Relaxed structures from a DFT study of these cases:
- an O vacancy with added 2 H near the interface of amorphous SiO2 on amorphous InGaZnO4
- an O vacancy near the interface of amorphous SiO2 on amorphous InGaZnO4

They can include metastable forms and reference structures, such as a clean host or a free molecule. Learned potentials proposed many of the starting structures, and made any amorphous part.

A periodic cell (Ga20H2In20O149Si35Zn20, charge +4), relaxed in r2SCAN:
246
Lattice="11 0 0 0 11 0 0 0 26.3236" pbc="T T T"
O 6.924 4.46 0.02
Si 9.377 10.066 0.116
O 4.7 10.179 0.247
O 7.683 9.913 0.28
Zn 8.902 2.059 0.403
O 6.744 1.809 0.452
Zn 0.501 5.669 0.462
O 9.859 0.494 0.589
O 4.68 3.671 0.611
O 1.59 7.365 0.572
O 2.07 2.428 0.691
Ga 6.286 0.067 0.777
In 5.446 5.714 0.943
O 9.603 5.915 0.904
O 2.034 10.302 0.85
O 10.113 8.972 1.104
O 6.651 7.415 1.232
In 8.735 7.524 1.7
Zn 2.977 3.79 1.877
Ga 0.916 8.683 1.854
O 9.144 3.13 2.015
In 1.783 0.937 2.154
O 1.04 4.64 2.179
Zn 4.469 9.352 2.578
O 6.005 10.724 2.571
O 4.208 5.375 2.669
Ga 10.693 3.509 2.846
O 2.644 8.396 2.864
Zn 7.813 2.371 3.062
O 10.867 7.454 3.132
O 5.978 2.708 3.216
O 0.633 10.195 3.186
O 3.408 10.868 3.348
O 3.135 2.475 3.373
O 8.148 8.531 3.458
O 0.521 1.997 3.55
O 6.924 5.397 3.616
Ga 5.383 4.356 3.73
Zn 0.72 5.847 3.738
Zn 3.551 6.925 3.777
Zn 7.46 10.281 3.827
Zn 6.665 7.289 3.944
In 4.964 1.095 3.986
O 8.512 0.894 4.131
Ga 2.165 9.778 4.178
O 5.047 8.218 4.308
O 10.221 4.467 4.456
In 10.533 0.452 4.696
In 9.762 8.087 4.789
Ga 2.316 2.081 4.999
O 2.22 6.058 4.97
In 8.257 4.863 5.191
O 4.649 4.553 5.415
O 6.351 10.859 5.437
O 1.603 0.402 5.466
O 8.072 6.922 5.588
O 7.109 3.215 5.722
O 2.394 8.873 5.716
O 4.078 1.751 5.793
O 9.866 9.796 5.89
Zn 5.391 9.186 6.095
In 7.81 1.314 6.249
O 1.674 3.414 6.186
Zn 10.698 3.519 6.229
Ga 2.984 4.801 6.236
O 10.891 6.931 6.212
O 9.942 1.729 6.342
H 7.453 7.224 6.334
Ga 1.724 7.331 6.436
Ga 5.5 3.498 6.742
O 9.204 4.657 7.196
O 6.317 7.786 7.262
In 2.006 10.293 7.301
Ga 4.394 0.874 7.425
O 3.058 6.315 7.388
O 4.283 10.039 7.541
O 5.951 1.792 7.653
Zn 10.284 9.154 7.705
O 3.777 3.763 7.764
Ga 10.072 6.248 7.762
O 6.253 4.844 7.877
Zn 4.975 6.529 7.909
O 1.323 8.361 8.073
O 2.731 1.082 8.248
Zn 10.253 1.376 8.329
Ga 2.257 2.846 8.439
O 9.104 7.717 8.392
O 0.219 10.701 8.403
O 8.331 2.002 8.47
Ga 7.861 4.003 8.579
O 0.431 2.926 8.818
O 0.505 5.682 8.766
Ga 7.291 7.875 8.836
In 2.209 6.896 9.418
Ga 6.689 1.519 9.466
O 4.283 7.712 9.463
Zn 4.816 4.062 9.624
O 7.06 9.482 9.664
O 8.968 4.942 9.834
In 4.79 9.661 9.82
Ga 10.767 4.3 9.893
O 5.069 0.698 9.955
O 6.642 3.338 9.972
O 3.107 3.039 10.163
Zn 0.914 9.797 10.158
O 6.635 6.685 10.266
O 3.707 5.543 10.463
O 2.81 10.171 10.793
O 10.317 10.676 10.837
In 3.165 1.181 11.033
O 1.349 8.043 10.996
O 7.59 0.828 11.09
In 8.559 9.662 11.143
Ga 8.102 5.995 11.192
Ga 4.904 6.834 11.201
O 9.848 2.777 11.39
O 0.661 5.021 11.354
Zn 2.531 4.318 11.502
H 6.827 0.57 11.649
O 9.107 7.475 11.641
In 7.821 2.906 11.923
Ga 10.636 1.139 11.961
O 1.34 1.801 12.027
O 4.875 8.609 11.967
O 5.776 2.66 12.384
In 0.24 7.003 12.4
O 7.551 4.891 12.522
Zn 10.825 3.984 12.766
In 2.795 9.052 12.774
O 4.63 5.851 12.989
O 7.705 9.577 13.008
O 3.668 1.194 13.074
O 9.953 0.177 13.43
O 2.525 4.292 13.426
O 2.268 6.996 13.353
O 6.026 0.249 13.515
Si 5.17 1.643 13.539
Ga 5.845 9.252 13.535
O 10.244 5.643 13.65
Zn 8.611 7.949 13.674
O 10.493 8.529 13.672
O 1.424 10.313 13.701
In 5.925 4.348 13.937
Si 3.2 5.746 13.863
O 8.288 2.234 14.014
Zn 7.951 0.288 14.104
In 2.02 2.132 14.073
Si 10.906 10.024 14.149
O 10.92 2.736 14.164
O 6.652 7.738 14.336
O 4.165 9.305 14.473
O 5.126 2.608 14.801
Si 9.525 2.67 15.017
Si 9.816 5.591 15.227
O 3.553 5.708 15.433
O 8.699 6.782 15.424
O 9.168 4.154 15.546
O 6.473 5.332 15.569
Si 7.028 6.804 15.629
O 10.453 10.147 15.708
O 2.121 2.172 16.04
O 0.115 5.832 16.117
Si 4.117 9.797 16.06
O 9.765 1.654 16.235
O 5.48 10.661 16.201
O 2.816 10.668 16.397
O 7.957 10.88 16.363
Si 9.574 0.106 16.67
Si 3.657 5.178 16.993
O 6.652 7.534 17.002
O 4.473 3.809 17.064
O 4.237 8.578 17.091
Si 6.566 0.247 17.237
Si 2.513 1.096 17.159
O 6.366 1.84 17.395
O 2.148 5.005 17.555
Si 0.645 5.593 17.628
O 4.488 6.201 17.928
Si 5.273 7.598 17.868
O 3.844 1.482 18.011
Si 5.022 2.596 17.958
O 1.301 0.933 18.207
O 9.931 10.829 18.197
O 0.655 7.058 18.305
O 10.634 4.615 18.434
O 6.532 10.55 18.693
Si 10.954 0.771 19.066
O 10.113 2.14 19.244
O 5.767 8.128 19.317
O 5.415 3.151 19.431
O 2.677 8.149 19.639
Si 10.37 3.654 19.714
Si 1.224 7.439 19.757
Si 5.917 9.647 19.902
O 4.398 10.024 20.337
O 3.162 4.067 20.403
O 0.303 0.108 20.482
O 0.226 8.469 20.5
O 0.687 3.581 20.632
O 9.132 4.192 20.646
O 1.394 6.092 20.627
Si 4.737 3.903 20.676
O 5.296 5.414 20.897
Si 3.389 8.891 20.898
Si 1.815 4.611 21.083
Si 0.659 9.793 21.339
O 6.762 9.759 21.27
O 2.231 9.661 21.725
O 4.103 7.728 21.805
O 4.961 3.055 22.04
Si 5.032 6.441 22.114
Si 8.839 3.981 22.22
O 7.545 3.067 22.494
O 6.494 6.978 22.522
O 1.959 4.654 22.693
O 10.861 9.858 22.725
O 6.084 0.843 22.817
Si 6.772 10.38 22.787
O 10.187 3.391 22.896
O 8.932 8.051 22.884
Si 6.125 2.436 22.964
O 8.58 5.399 23.066
O 8.351 10.63 23.101
Si 7.898 6.886 23.258
O 4.385 5.569 23.363
Si 9.463 9.509 23.394
Si 2.961 4.968 23.899
O 6.111 9.445 23.927
O 5.823 2.824 24.528
Si 10.603 3.332 24.454
O 0.755 2.227 24.72
O 3.007 3.58 24.781
O 2.38 6.194 24.82
O 7.64 6.907 24.888
O 9.719 9.484 24.988
O 10.934 4.793 25.117
O 2.849 8.971 25.128
O 2.998 0.803 25.194
O 9.138 3.055 25.168
Si 2.238 2.265 25.385
In 8.733 5.147 25.535
In 6.209 8.375 25.634
Si 2.786 7.454 25.748
Si 3.127 10.357 25.948
Si 5.976 3.134 26.095
O 4.353 7.201 26.222

A periodic cell (Ga20H2In20O149Si35Zn20, charge +2), relaxed in r2SCAN:
246
Lattice="11 0 0 0 11 0 0 0 26.3236" pbc="T T T"
Si 9.316 10.044 0.139
O 4.72 10.229 0.115
O 7.621 9.909 0.2
O 6.718 1.836 0.401
O 1.531 7.412 0.503
O 9.757 0.499 0.557
Zn 8.839 2.108 0.559
O 4.64 3.68 0.564
Zn 0.412 5.731 0.59
Ga 6.277 0.101 0.736
O 2.133 2.45 0.727
O 2.055 10.355 0.825
In 5.368 5.745 0.867
O 9.497 5.977 0.979
O 6.535 7.467 1.16
O 9.982 8.969 1.195
In 8.533 7.532 1.814
Zn 3.012 3.805 1.943
Ga 0.915 8.654 1.865
In 1.879 0.943 2.189
O 9.075 3.164 2.172
O 1.063 4.65 2.188
O 6.07 10.738 2.516
Zn 4.647 9.302 2.647
O 4.315 5.341 2.656
O 2.766 8.383 2.799
Ga 10.717 3.512 2.861
O 0.037 7.384 3.061
O 6.03 2.772 3.18
O 0.722 10.129 3.191
O 3.514 10.874 3.31
O 0.478 1.932 3.406
Zn 7.874 2.35 3.386
O 3.144 2.478 3.434
Zn 3.722 6.927 3.716
O 8.14 8.443 3.657
Ga 5.559 4.447 3.755
O 7.006 5.58 3.925
Zn 0.857 5.812 3.86
Zn 7.422 10.206 3.859
In 5.033 1.145 4.004
Ga 2.293 9.739 4.106
O 8.556 0.754 4.234
O 5.165 8.178 4.281
O 10.398 4.418 4.513
In 10.623 0.473 4.679
In 9.966 8.073 4.689
O 2.465 6.064 4.929
Zn 6.862 7.349 4.901
Ga 2.5 2.117 5.13
In 8.422 4.816 5.276
O 6.226 10.853 5.329
O 1.693 0.464 5.43
O 4.77 4.487 5.425
O 7.288 3.077 5.639
O 2.718 8.963 5.689
O 10.216 9.743 5.818
O 4.189 1.751 5.887
O 8.674 6.821 5.865
O 0.238 6.964 6.029
Zn 5.034 9.273 5.966
O 1.844 3.468 6.29
Zn 10.839 3.467 6.311
Ga 3.176 4.885 6.288
In 7.892 1.125 6.375
O 10.055 1.688 6.365
Ga 1.976 7.423 6.399
Ga 5.69 3.507 6.727
O 6.343 8.04 6.975
O 9.418 4.596 7.241
Ga 10.04 6.385 7.331
In 2.082 10.44 7.26
O 3.1 6.351 7.422
Ga 4.477 0.965 7.63
O 6.097 1.819 7.635
O 4.271 10.124 7.606
O 6.555 4.926 7.692
Ga 7.536 9.294 7.707
Zn 10.518 9.323 7.655
O 3.975 3.819 7.846
O 1.462 8.531 8.013
Zn 5.658 6.672 8.246
O 2.735 1.208 8.257
O 9.274 7.905 8.338
Zn 10.312 1.502 8.388
Ga 2.326 2.979 8.395
O 8.438 2.14 8.488
O 0.332 10.86 8.475
Ga 7.963 4.009 8.582
O 0.383 6.027 8.673
O 0.493 3.131 8.761
In 2.272 6.957 9.336
H 9.389 7.717 9.289
O 4.352 7.694 9.438
Ga 6.748 1.55 9.459
O 5.016 0.716 9.743
Zn 4.778 4.089 9.731
Ga 10.779 4.599 9.662
O 6.97 9.06 9.714
In 4.685 9.658 9.809
O 6.592 3.381 9.933
O 8.947 4.946 9.875
H 6.844 8.092 9.976
Zn 0.939 9.791 10.129
O 3.076 3.079 10.193
O 6.442 6.523 10.421
O 3.571 5.583 10.519
O 2.804 10.19 10.796
O 7.606 0.772 10.887
O 10.326 10.536 10.889
In 3.133 1.207 11.001
O 1.37 8.035 10.984
In 8.41 9.861 11.138
Ga 7.985 5.889 11.214
O 0.558 5.027 11.291
Ga 4.809 6.781 11.305
O 9.754 2.627 11.441
Zn 2.393 4.331 11.5
O 9.041 7.378 11.578
In 7.733 2.694 11.89
Ga 10.597 1.054 11.951
O 1.293 1.744 12.003
O 4.774 8.587 11.999
In 0.173 6.968 12.327
O 5.691 2.551 12.354
Zn 10.609 3.928 12.634
O 7.567 4.715 12.553
In 2.717 9.01 12.768
O 4.577 5.79 13.038
O 7.616 9.526 12.989
O 3.594 1.126 13.064
O 2.206 6.944 13.346
O 9.877 0.113 13.436
O 2.459 4.252 13.431
Si 5.096 1.567 13.539
Ga 5.76 9.224 13.548
O 10.232 5.586 13.63
Zn 8.533 7.88 13.558
O 5.927 0.173 13.665
O 10.418 8.453 13.655
O 1.345 10.243 13.709
In 5.923 4.265 13.903
Si 3.13 5.699 13.876
In 1.945 2.138 14.032
O 8.205 2.167 14.049
Zn 7.868 0.239 14.066
O 10.853 2.726 14.123
Si 10.823 9.946 14.137
O 6.583 7.689 14.305
O 4.078 9.238 14.507
O 5.048 2.575 14.774
Si 9.476 2.619 14.992
Si 9.767 5.536 15.189
O 8.635 6.719 15.368
O 9.118 4.103 15.536
O 3.45 5.695 15.456
O 6.39 5.289 15.55
Si 6.97 6.751 15.588
O 10.377 10.069 15.704
O 2.063 2.102 16.008
O 0.037 5.792 16.127
Si 4.04 9.731 16.082
O 9.744 1.604 16.215
O 5.4 10.589 16.258
O 2.741 10.599 16.443
O 7.9 10.845 16.37
Si 9.52 0.062 16.649
O 4.389 3.77 17.045
Si 3.591 5.15 16.996
O 6.601 7.486 16.969
Si 2.451 1.054 17.147
O 4.164 8.506 17.108
Si 6.512 0.213 17.23
O 6.3 1.807 17.363
O 2.086 4.985 17.583
Si 0.577 5.564 17.63
Si 4.96 2.562 17.928
O 4.456 6.145 17.941
Si 5.236 7.547 17.855
O 3.781 1.451 18.001
O 1.247 0.924 18.216
O 9.883 10.798 18.182
O 0.586 7.036 18.303
O 10.582 4.585 18.459
O 6.508 10.545 18.701
Si 10.896 0.736 19.058
O 10.056 2.105 19.262
O 5.751 8.101 19.293
O 5.38 3.126 19.392
O 2.628 8.126 19.625
Si 10.333 3.615 19.735
Si 1.181 7.403 19.747
Si 5.897 9.618 19.886
O 4.375 9.988 20.323
O 3.129 4.003 20.381
O 0.238 0.055 20.47
O 0.19 8.416 20.522
O 0.657 3.529 20.641
Si 4.709 3.87 20.646
O 1.372 6.04 20.585
O 9.121 4.162 20.692
O 5.242 5.391 20.859
Si 3.353 8.865 20.88
Si 1.791 4.565 21.064
O 6.762 9.756 21.237
Si 0.616 9.755 21.342
O 2.197 9.644 21.702
O 4.069 7.7 21.777
O 4.965 3.026 22.002
Si 5.008 6.418 22.085
Si 8.83 3.97 22.272
O 6.484 6.946 22.45
O 7.542 3.041 22.517
O 1.945 4.639 22.665
O 10.837 9.826 22.736
O 6.079 0.826 22.807
Si 6.758 10.358 22.763
O 8.909 8.031 22.893
Si 6.11 2.421 22.96
O 10.166 3.405 22.986
O 8.549 5.395 23.076
O 8.329 10.595 23.124
O 4.367 5.556 23.337
Si 7.855 6.877 23.253
Si 9.447 9.478 23.433
O 6.06 9.386 23.834
Si 2.92 5.01 23.878
O 5.774 2.837 24.5
Si 10.567 3.379 24.558
O 2.316 6.29 24.691
O 0.733 2.289 24.809
O 2.962 3.652 24.794
O 7.561 6.912 24.865
O 9.725 9.443 25.02
O 2.807 9.034 25.078
O 2.983 0.863 25.157
O 10.891 4.859 25.189
O 9.121 3.096 25.29
Si 2.238 2.319 25.424
In 8.694 5.205 25.588
In 6.132 8.423 25.604
Si 2.717 7.509 25.675
Si 3.123 10.41 25.912
Si 5.944 3.151 26.071
O 4.276 7.211 26.136
O 6.87 4.496 26.307

A periodic cell (Ga20H2In20O149Si35Zn20, charge +2), relaxed in r2SCAN:
246
Lattice="11 0 0 0 11 0 0 0 26.3236" pbc="T T T"
O 6.8 4.534 0.035
O 4.674 10.275 0.011
O 7.483 9.891 0.107
Si 9.157 10.056 0.102
O 6.626 1.85 0.414
O 4.561 3.705 0.532
O 1.417 7.496 0.49
O 9.569 0.498 0.561
Zn 8.741 2.153 0.638
Zn 0.335 5.758 0.612
Ga 6.191 0.113 0.739
O 2.15 2.436 0.726
In 5.245 5.763 0.849
O 2.003 10.379 0.768
O 9.394 6.036 0.968
O 9.782 8.978 1.205
O 6.3 7.599 1.296
Ga 0.62 8.722 1.729
In 8.341 7.498 1.833
Zn 2.999 3.785 1.958
O 1.03 4.644 2.142
In 1.961 0.928 2.202
O 8.995 3.188 2.25
O 6.118 10.601 2.5
O 3.267 8.194 2.635
Zn 5.125 8.86 2.555
O 4.388 5.254 2.689
Ga 10.692 3.492 2.833
O 0.124 7.356 3.024
O 0.852 10.013 3.113
O 0.395 1.851 3.194
O 6.048 2.644 3.181
O 3.51 10.903 3.283
Zn 7.908 2.277 3.531
O 3.116 2.523 3.474
O 8.158 8.367 3.713
Ga 5.638 4.335 3.755
Zn 0.951 5.749 3.83
Zn 3.891 6.794 3.835
Ga 2.535 9.448 3.753
Zn 7.495 10.162 3.866
In 5.062 1.022 4.026
O 7.076 5.493 3.963
O 8.671 0.634 4.264
O 10.471 4.365 4.514
O 5.277 8.067 4.478
In 10.734 0.534 4.646
In 9.969 7.86 4.65
O 2.521 6.019 4.935
Zn 6.915 7.204 5.099
Ga 2.626 2.167 5.206
In 8.48 4.701 5.333
O 6.303 10.805 5.318
O 4.848 4.444 5.431
O 1.666 0.647 5.516
O 2.343 8.983 5.505
O 7.367 2.934 5.587
H 0.6 9.376 5.552
O 10.644 9.583 5.728
O 4.304 1.747 5.921
O 8.718 6.728 5.909
O 0.261 6.863 6.026
Zn 5.228 9.257 6.049
Zn 10.951 3.423 6.337
Ga 3.292 4.895 6.349
In 7.981 1.013 6.448
O 10.109 1.657 6.366
O 1.942 3.506 6.372
Ga 1.996 7.383 6.369
Ga 5.759 3.431 6.734
O 6.492 8.016 7.067
O 9.523 4.514 7.249
In 2.149 10.465 7.209
Ga 10.108 6.304 7.376
O 3.141 6.384 7.412
O 4.277 10.095 7.528
O 6.719 4.846 7.603
Ga 4.546 0.931 7.697
O 6.191 1.748 7.657
Zn 10.612 9.244 7.787
Ga 7.669 9.309 7.776
O 4.086 3.828 7.883
O 1.52 8.517 7.952
O 2.798 1.209 8.278
Zn 10.396 1.485 8.406
Ga 2.411 2.989 8.428
O 9.331 7.864 8.353
O 0.408 10.836 8.45
O 8.519 2.075 8.531
Zn 5.93 6.738 8.45
Ga 8.031 3.937 8.598
O 0.441 5.997 8.699
O 0.566 3.104 8.806
In 2.318 6.993 9.33
H 9.387 7.677 9.313
Ga 6.806 1.505 9.511
O 4.392 7.706 9.476
O 7.021 9.352 9.536
O 5.047 0.707 9.731
Ga 10.82 4.566 9.696
Zn 4.857 4.145 9.784
O 8.983 4.962 9.847
O 6.652 3.346 9.929
In 4.856 9.63 9.875
O 3.152 3.089 10.221
Zn 0.986 9.857 10.189
O 6.334 6.216 10.379
O 3.523 5.607 10.53
O 2.87 10.182 10.818
O 10.305 10.572 10.823
O 7.633 0.815 10.997
In 3.166 1.204 11.004
O 1.36 8.066 10.963
In 8.377 9.838 11.054
Ga 7.971 5.886 11.174
O 0.57 5.042 11.318
Ga 4.795 6.778 11.301
O 9.775 2.689 11.422
Zn 2.404 4.329 11.509
O 9.004 7.387 11.529
Ga 10.577 1.084 11.896
In 7.744 2.753 11.9
O 1.297 1.723 11.979
O 4.824 8.582 12.008
In 0.172 6.992 12.306
O 5.688 2.603 12.362
O 7.593 4.761 12.575
Zn 10.607 3.967 12.657
In 2.733 9.024 12.768
O 7.616 9.535 12.938
O 4.568 5.804 13.049
O 3.602 1.166 13.077
O 2.202 6.964 13.335
O 9.896 0.148 13.397
O 2.45 4.263 13.441
Si 5.106 1.605 13.546
Zn 8.519 7.893 13.531
O 5.933 0.202 13.643
O 10.222 5.632 13.631
O 10.397 8.481 13.613
Ga 5.773 9.256 13.555
O 1.346 10.243 13.715
Zn 7.89 0.272 13.923
In 5.93 4.298 13.912
Si 3.116 5.714 13.877
In 1.925 2.136 14.017
O 8.21 2.193 14.033
O 10.853 2.755 14.128
Si 10.812 9.968 14.112
O 6.595 7.741 14.335
O 4.074 9.274 14.499
O 5.084 2.598 14.793
Si 9.471 2.642 14.987
Si 9.755 5.563 15.187
O 8.634 6.748 15.386
O 9.102 4.127 15.522
O 3.416 5.724 15.463
O 6.376 5.334 15.558
Si 6.972 6.789 15.609
O 10.332 10.09 15.671
O 2.05 2.118 15.996
O 0.027 5.793 16.128
Si 4.02 9.771 16.074
O 9.728 1.624 16.207
O 5.362 10.655 16.241
O 7.869 10.871 16.387
O 2.71 10.616 16.457
Si 9.485 0.081 16.631
O 4.365 3.802 17.049
Si 3.562 5.18 17
O 6.597 7.507 16.998
Si 2.423 1.081 17.147
O 4.165 8.543 17.096
Si 6.483 0.253 17.218
O 6.279 1.847 17.381
O 2.061 5.005 17.602
Si 0.551 5.581 17.636
Si 4.93 2.591 17.931
O 4.422 6.181 17.942
Si 5.215 7.575 17.857
O 3.753 1.479 18.002
O 1.218 0.98 18.222
O 9.869 10.825 18.163
O 0.552 7.062 18.29
O 10.546 4.617 18.477
O 6.446 10.571 18.684
Si 10.858 0.774 19.049
O 10.004 2.137 19.271
O 5.702 8.129 19.306
O 5.33 3.156 19.404
O 2.582 8.17 19.62
Si 10.278 3.648 19.75
Si 1.142 7.433 19.734
Si 5.849 9.654 19.876
O 4.333 10.021 20.343
O 3.063 3.997 20.4
O 0.187 0.083 20.463
O 0.14 8.436 20.511
O 1.341 6.066 20.566
O 0.592 3.555 20.669
Si 4.645 3.891 20.652
O 9.079 4.212 20.723
O 5.15 5.421 20.866
Si 3.298 8.904 20.882
Si 1.733 4.592 21.067
O 6.74 9.813 21.209
Si 0.555 9.779 21.329
O 2.134 9.676 21.702
O 3.997 7.734 21.786
O 4.913 3.062 22.016
Si 4.924 6.446 22.09
Si 8.775 4.005 22.299
O 7.494 3.064 22.512
O 6.41 6.949 22.456
O 1.865 4.694 22.669
O 10.758 9.832 22.718
Si 6.695 10.387 22.74
O 6.028 0.86 22.817
O 8.829 8.033 22.94
Si 6.062 2.454 22.963
O 10.099 3.44 23.033
O 8.457 5.412 23.154
O 8.258 10.602 23.157
Si 7.752 6.902 23.3
O 4.281 5.603 23.355
Si 9.382 9.488 23.438
O 5.957 9.385 23.75
Si 2.837 5.041 23.887
O 5.749 2.89 24.502
Si 10.493 3.395 24.606
O 2.214 6.298 24.73
O 2.89 3.673 24.779
O 0.66 2.314 24.862
O 7.418 6.952 24.914
O 2.75 9.052 25.033
O 9.686 9.457 25.026
O 2.916 0.885 25.092
O 10.805 4.884 25.228
O 9.048 3.108 25.341
Si 2.189 2.334 25.424
In 5.957 8.486 25.547
In 8.613 5.218 25.579
Si 2.623 7.55 25.669
Si 3.062 10.44 25.859
Si 5.884 3.176 26.079
O 4.195 7.226 26.094

A periodic cell (Ga20H2In20O149Si35Zn20, charge +2), relaxed in r2SCAN:
246
Lattice="11 0 0 0 11 0 0 0 26.3236" pbc="T T T"
O 6.836 4.527 0.007
Si 9.28 10.077 0.122
O 4.69 10.254 0.088
O 7.59 9.916 0.167
O 6.675 1.863 0.399
O 9.696 0.534 0.548
O 1.481 7.463 0.479
Zn 8.783 2.149 0.636
O 4.602 3.716 0.559
Zn 0.379 5.78 0.576
Ga 6.253 0.122 0.701
O 2.128 2.47 0.719
O 2.02 10.372 0.798
In 5.322 5.774 0.865
O 9.46 6.027 0.997
O 6.451 7.528 1.188
O 9.939 9.006 1.197
In 8.458 7.581 1.794
Ga 0.856 8.729 1.812
Zn 2.991 3.832 1.933
In 1.888 0.973 2.177
O 1.043 4.704 2.164
O 9.016 3.186 2.251
O 6.074 10.739 2.477
Zn 4.698 9.287 2.619
O 4.304 5.363 2.669
O 2.827 8.378 2.731
Ga 10.676 3.591 2.855
O 0.088 7.463 3.089
O 6.041 2.798 3.175
O 0.75 10.206 3.152
O 0.48 2.016 3.329
O 3.523 10.89 3.279
O 3.154 2.51 3.42
Zn 7.879 2.384 3.562
Ga 5.564 4.467 3.749
Zn 3.717 6.938 3.735
O 8.12 8.46 3.669
Zn 0.889 5.849 3.83
Zn 7.417 10.237 3.829
O 7.015 5.585 3.947
In 5.023 1.177 3.963
Ga 2.334 9.696 3.992
O 8.61 0.707 4.266
O 5.12 8.211 4.33
O 10.398 4.501 4.511
In 10.673 0.622 4.646
In 9.893 7.973 4.689
Zn 6.807 7.329 4.945
O 2.448 6.121 4.954
Ga 2.536 2.208 5.139
O 6.192 10.899 5.259
O 4.803 4.551 5.439
In 8.414 4.817 5.352
O 1.692 0.602 5.46
O 7.345 3.015 5.627
O 2.298 9.027 5.659
H 0.494 9.466 5.662
O 10.548 9.703 5.78
O 4.24 1.849 5.868
O 8.594 6.83 5.876
Zn 5.164 9.332 5.984
O 0.14 6.979 6.105
O 10.097 1.806 6.33
O 1.89 3.553 6.286
Zn 10.895 3.604 6.324
Ga 3.216 4.949 6.319
In 7.931 0.989 6.447
Ga 1.875 7.415 6.443
Ga 5.726 3.518 6.711
O 6.378 8.056 6.961
O 9.455 4.682 7.307
In 2.091 10.521 7.282
O 2.978 6.372 7.462
Ga 9.915 6.554 7.468
O 4.251 10.153 7.522
Ga 4.498 0.986 7.555
O 6.113 1.829 7.636
O 6.652 4.904 7.662
Ga 7.662 9.254 7.707
O 4.029 3.891 7.871
Zn 10.544 9.352 7.912
O 1.474 8.62 8.107
O 2.804 1.269 8.262
Zn 10.388 1.617 8.315
O 9.166 8.132 8.263
Ga 2.405 3.041 8.442
Zn 5.911 6.779 8.407
O 8.479 2.129 8.532
O 0.367 10.968 8.484
Ga 8.015 3.988 8.588
O 0.566 3.234 8.748
O 0.306 6.199 8.772
Ga 6.698 1.573 9.445
In 2.279 7.022 9.382
O 4.378 7.69 9.451
O 6.963 9.316 9.474
Ga 10.805 4.686 9.645
Zn 4.833 4.185 9.749
O 5.059 0.709 9.787
In 4.835 9.633 9.778
O 6.622 3.37 9.956
O 8.963 4.854 9.957
O 3.154 3.079 10.233
Zn 0.989 9.807 10.179
H 8.649 0.903 10.425
O 6.349 6.25 10.385
O 3.509 5.612 10.541
O 7.763 0.744 10.794
O 2.872 10.16 10.767
O 10.25 10.421 10.847
In 8.465 9.312 10.905
In 3.202 1.176 10.988
O 1.39 8.047 11.083
Ga 7.949 5.849 11.199
O 0.573 4.98 11.308
Ga 4.797 6.768 11.293
O 9.761 2.481 11.448
Zn 2.42 4.313 11.518
O 9.007 7.302 11.634
In 7.764 2.774 11.904
Ga 10.625 0.91 11.959
O 1.314 1.615 11.984
O 4.805 8.534 12.017
O 5.758 2.455 12.323
In 0.214 6.896 12.38
Zn 10.658 3.828 12.601
O 7.556 4.736 12.608
In 2.747 8.966 12.761
O 7.612 9.454 12.795
O 3.643 1.094 13.066
O 4.579 5.747 13.052
O 2.473 4.193 13.446
O 2.214 6.892 13.386
O 9.938 0.029 13.464
Si 5.154 1.518 13.533
Ga 5.79 9.192 13.538
O 10.238 5.494 13.619
Zn 8.539 7.884 13.61
O 5.983 0.118 13.655
O 10.428 8.379 13.687
Zn 7.946 0.172 13.781
O 1.374 10.162 13.756
In 5.92 4.258 13.937
Si 3.137 5.645 13.898
In 1.966 2.058 14.018
O 8.245 2.096 13.993
O 10.883 2.657 14.112
Si 10.857 9.86 14.19
O 6.663 7.754 14.406
O 4.101 9.217 14.502
O 5.117 2.539 14.76
Si 9.496 2.538 14.968
Si 9.779 5.449 15.18
O 8.668 6.645 15.396
O 9.116 4.018 15.513
O 3.457 5.645 15.476
O 6.375 5.305 15.568
Si 7.015 6.739 15.647
O 10.373 9.983 15.74
O 2.114 2.043 15.989
O 0.059 5.692 16.11
Si 4.062 9.699 16.082
O 9.753 1.523 16.188
O 5.389 10.601 16.255
O 7.899 10.775 16.442
O 2.747 10.534 16.48
Si 9.507 10.995 16.665
Si 3.602 5.115 17.019
O 4.398 3.732 17.052
O 6.664 7.428 17.055
O 4.226 8.461 17.089
Si 6.513 0.186 17.241
Si 2.468 1.009 17.151
O 6.313 1.785 17.389
O 2.097 4.957 17.611
Si 0.582 5.524 17.626
Si 4.965 2.527 17.945
Si 5.263 7.507 17.885
O 3.79 1.414 18.015
O 4.469 6.111 17.962
O 1.25 0.929 18.208
O 9.904 10.77 18.198
O 0.571 7.013 18.265
O 10.58 4.566 18.471
O 6.459 10.521 18.714
Si 10.903 0.73 19.055
O 10.05 2.092 19.266
O 5.727 8.076 19.334
O 5.359 3.105 19.412
O 2.597 8.109 19.608
Si 10.322 3.6 19.748
Si 1.143 7.397 19.715
Si 5.861 9.605 19.903
O 4.338 9.966 20.34
O 3.112 4.037 20.382
O 0.26 0.064 20.472
O 0.151 8.422 20.477
O 1.312 6.039 20.568
O 0.643 3.515 20.661
Si 4.686 3.864 20.654
O 9.11 4.153 20.703
O 5.254 5.37 20.88
Si 3.317 8.835 20.874
Si 1.763 4.578 21.06
O 6.731 9.771 21.248
Si 0.589 9.742 21.325
O 2.16 9.595 21.71
O 4.028 7.666 21.767
O 4.913 3.018 22.015
Si 4.989 6.407 22.09
Si 8.796 3.977 22.28
O 7.498 3.058 22.512
O 6.451 6.962 22.467
O 1.914 4.671 22.66
O 10.796 9.82 22.711
O 6.051 0.84 22.838
Si 6.722 10.37 22.771
O 8.878 8.034 22.914
Si 6.072 2.436 22.97
O 10.117 3.406 23.018
O 8.51 5.402 23.089
O 8.293 10.597 23.144
O 4.345 5.559 23.35
Si 7.821 6.884 23.27
Si 9.419 9.486 23.434
O 6.008 9.395 23.826
Si 2.89 5.026 23.875
O 5.746 2.876 24.505
Si 10.522 3.391 24.587
O 2.279 6.302 24.693
O 0.694 2.308 24.828
O 2.929 3.666 24.783
O 7.521 6.926 24.884
O 9.726 9.469 25.018
O 2.948 0.882 25.137
O 2.78 9.054 25.051
O 10.847 4.883 25.199
O 9.088 3.116 25.344
Si 2.209 2.337 25.417
In 8.662 5.224 25.608
In 6.073 8.442 25.592
Si 2.678 7.535 25.659
Si 3.092 10.429 25.888
Si 5.911 3.183 26.077
O 4.234 7.232 26.125
